Relaxed structures from a DFT study of Al on Ti's site in a stack of amorphous SiO2 between TiN(001) electrodes with 1.7 more O per nm²

They can include metastable forms and reference structures, such as a clean host or a free molecule. Learned potentials proposed many of the starting structures, and made any amorphous part.

A periodic cell (AlN65O92Si44Ti64), relaxed in r2SCAN:
266
Lattice="10.79 0 0 0 10.79 0 -0.142 -1.2255 29.3194" pbc="T T T"
N 3.229 2.695 0.046
N 4.9 5.167 0.036
N 2.389 6.885 0.029
N 4.004 9.334 0.043
N 1.543 0.213 0.109
Ti 3.63 0.567 0.093
N 5.739 1.028 0.111
Ti 7.819 1.384 0.126
N 9.925 1.861 0.095
Ti 9.579 3.958 0.092
N 0.774 4.352 0.058
N 9.028 6.034 0.145
Ti 4.432 7.313 0.051
N 6.575 7.703 0.106
N 10.685 8.52 0.133
N 8.243 10.182 0.057
Ti 1.194 2.279 0.194
Ti 2.81 4.763 0.157
Ti 8.639 8.12 0.215
Ti 10.285 10.612 0.215
N 3.659 0.621 2.148
N 5.335 3.12 2.116
N 9.453 3.945 2.148
N 2.829 4.782 2.14
Ti 4.933 5.185 2.131
N 6.975 5.598 2.117
N 4.47 7.258 2.135
N 6.133 9.756 2.142
Ti 1.597 0.159 2.203
Ti 5.724 1.04 2.158
N 7.8 1.471 2.153
Ti 9.871 1.9 2.197
N 1.178 2.285 2.165
Ti 3.303 2.696 2.155
Ti 0.72 4.396 2.186
Ti 9.043 5.985 2.195
N 0.333 6.437 2.153
Ti 2.405 6.902 2.164
Ti 6.525 7.655 2.187
N 8.633 8.097 2.174
Ti 10.756 8.486 2.219
N 1.99 8.926 2.154
Ti 4.041 9.337 2.151
Ti 8.193 10.194 2.207
N 10.288 10.588 2.193
Ti 7.375 3.541 2.272
Ti 3.669 0.626 4.232
N 1.587 0.203 4.295
N 5.719 1.038 4.273
Ti 7.793 1.438 4.304
N 9.883 1.873 4.317
Ti 1.177 2.281 4.313
N 3.241 2.699 4.264
Ti 5.292 3.122 4.312
N 7.39 3.541 4.282
Ti 9.483 3.955 4.253
N 0.751 4.368 4.292
Ti 2.823 4.784 4.258
N 4.895 5.193 4.26
Ti 6.955 5.62 4.266
N 9.045 6.024 4.302
Ti 0.337 6.441 4.311
N 2.401 6.861 4.281
Ti 4.473 7.266 4.273
N 6.549 7.687 4.293
Ti 8.629 8.094 4.258
N 10.712 8.495 4.297
N 4.063 9.345 4.281
Ti 6.149 9.748 4.3
N 8.211 10.157 4.297
Ti 10.282 10.568 4.312
Ti 1.988 8.927 4.36
N 10.289 -0.214 6.417
Ti 1.613 0.204 6.409
N 3.661 0.637 6.438
Ti 5.716 1.037 6.388
N 7.803 1.46 6.434
Ti 9.874 1.884 6.367
N 1.153 2.284 6.378
Ti 3.207 2.684 6.356
N 5.316 3.13 6.401
Ti 7.431 3.567 6.395
Ti 0.69 4.364 6.412
N 2.817 4.782 6.404
Ti 4.925 5.218 6.389
N 6.967 5.604 6.436
Ti 9.024 5.967 6.401
N 0.331 6.425 6.447
Ti 2.414 6.858 6.393
N 4.478 7.278 6.432
Ti 6.543 7.655 6.383
N 8.63 8.081 6.426
Ti 10.71 8.486 6.386
N 1.997 8.922 6.449
Ti 4.076 9.373 6.406
N 6.14 9.754 6.415
Ti 8.197 10.167 6.377
N 9.455 3.934 6.468
Ti 7.736 1.465 8.424
Ti 1.245 2.291 8.39
N 3.222 2.739 8.391
Ti 5.291 3.134 8.372
Ti 2.847 4.776 8.425
N 6.613 7.679 8.428
Al 8.604 8.048 8.406
Ti 10.258 10.421 8.429
N 1.585 0.196 8.49
N 5.75 1.069 8.526
N 7.376 3.553 8.525
N 0.712 4.313 8.453
N 4.877 5.207 8.535
N 9.015 6.079 8.513
N 2.436 6.858 8.512
Ti 4.44 7.278 8.471
N 10.622 8.459 8.519
Ti 2.036 8.953 8.467
N 4.066 9.399 8.507
N 8.241 10.092 8.451
Ti 0.386 6.429 8.633
Ti 6.154 9.772 8.565
Ti 3.704 0.697 8.711
Ti 9.383 4.101 8.839
Ti 6.883 5.633 8.755
N 9.808 1.769 9.021
O 6.335 9.616 10.432
O 1.142 2.082 10.524
O 0.617 6.076 10.469
O 3.638 1.419 10.577
Si 10.418 1.449 10.591
O 6.809 5.838 10.624
O 10.486 -0.223 10.678
O 9.319 4.156 10.73
O 2.64 4.09 10.862
O 4.165 8.028 10.896
O 1.761 8.781 10.919
Si 2.603 2.444 11.233
Si 1.521 5.205 11.455
Si 5.442 8.93 11.521
Si 0.658 9.707 11.702
O 8.534 7.531 11.794
Si 2.831 7.858 11.825
O 9.843 2.017 11.989
Si 7.152 6.644 11.952
Si 9.874 3.661 12.161
O 2.456 6.336 12.159
O 0.57 4.3 12.403
O 6.095 7.767 12.415
O 4.913 10.078 12.53
O 1.396 0.032 12.551
O 10.687 8.706 12.669
O 2.507 2.28 12.86
Si 9.359 7.942 13.126
O 7.281 5.72 13.281
O 3.014 8.544 13.283
O 9.101 3.955 13.553
Si 2.023 0.974 13.7
Si 4.065 9.668 13.836
O 9.723 6.54 13.862
Si 8.601 5.375 14.14
O 8.571 8.928 14.153
O 3.268 0.179 14.371
O 0.894 1.227 14.826
O 5.032 9.036 14.948
O 8.316 5.422 15.732
Si 8.732 9.24 15.747
O 9.993 -0.525 15.977
Si 0.422 0.55 16.237
O 7.235 9.69 16.302
O 9.21 7.861 16.438
Si 5.66 9.179 16.425
Si 9.112 6.306 16.845
O 1.834 0.072 16.918
O 10.539 5.58 17.079
O 4.544 -0.681 17.203
O 10.538 1.66 17.183
O 5.693 7.721 17.159
Si 3.027 -0.548 17.839
O 2.397 8.765 18.114
O 8.406 6.323 18.292
O 1.885 6.085 18.355
Si 0.521 5.208 18.463
O 0.579 3.6 18.65
Si 10.547 2.194 18.702
Si 5.598 7.317 18.731
O 6.064 5.769 18.955
Si 2.528 7.428 19.002
O 3.294 0.354 19.177
O 8.998 2.272 19.222
O 4.091 7.238 19.274
O 6.309 8.583 19.506
O 0.547 1.139 19.641
O 6.907 0.521 19.734
O 10.454 5.702 19.759
Si 8.94 6.255 19.82
O 6.65 3.172 19.95
Si 7.689 1.913 20.135
Si 6.468 4.78 20.187
O 1.837 7.711 20.445
O 8.971 7.716 20.448
Si 6.372 9.919 20.455
O 7.935 5.299 20.66
Si 3.482 0.267 20.798
O 10.148 -0.838 20.919
O 2.464 5.173 20.944
O 4.855 -0.611 21.035
Si 0.512 0.295 21.024
O 2.014 -0.279 21.31
O 5.295 5.021 21.27
Si 9.021 8.933 21.488
Si 2.01 6.625 21.625
O 7.526 9.576 21.564
O 3.688 1.643 21.658
O 8.194 1.698 21.674
Si 3.826 5.17 21.894
O 0.021 1.292 22.2
O 0.705 6.654 22.524
O 3.43 6.663 22.488
Si 9.356 1.655 22.813
O 9.505 8.393 22.935
O 3.639 3.996 22.951
Si 3.685 2.397 23.104
O 9.139 5.822 23.175
O 9.506 3.158 23.381
Si 10.21 7.013 23.423
O 7.094 4.085 23.711
O 5.142 2.154 23.831
O 2.326 2.069 23.943
Si 8.673 4.451 23.886
O 9.038 0.56 23.995
Si 6.121 3.153 24.648
O -0.031 7.197 24.934
O 3.877 0.131 25.113
O 1.778 9.21 25.054
Si 1.438 2.175 25.295
O 9.063 4.714 25.425
Si 9.696 0.213 25.465
O 0.311 1.03 25.458
O 0.673 3.572 25.524
O 5.136 4.152 25.47
O 4.139 8.24 25.527
O 6.287 6.592 25.574
O 7.132 2.414 25.672
Si 3.219 9.534 25.684
Si 0.558 8.421 25.827
O 10.103 9.487 25.885
Si 10.214 4.154 26.397
Si 5.793 5.263 26.424
Si 5.291 7.574 26.423
O 2.493 1.964 26.524
O 8.616 0.617 26.623
Si 3.741 0.924 26.572
Si 7.961 2.084 27.023
O 3.237 -0.561 27.24
O 9.394 2.951 27.213
O 4.64 6.199 27.228
O 1.226 7.967 27.222
O 4.992 1.585 27.258
O 6.881 4.623 27.374
O -0.013 5.224 27.414
O 5.995 8.601 27.386
N 7.376 2.123 28.66
Ti 1.718 7.728 29.056
Ti 5.107 1.856 29.176
Ti 6.836 4.495 29.271
Ti 0.191 5.246 29.27
Ti 6.053 8.534 29.285
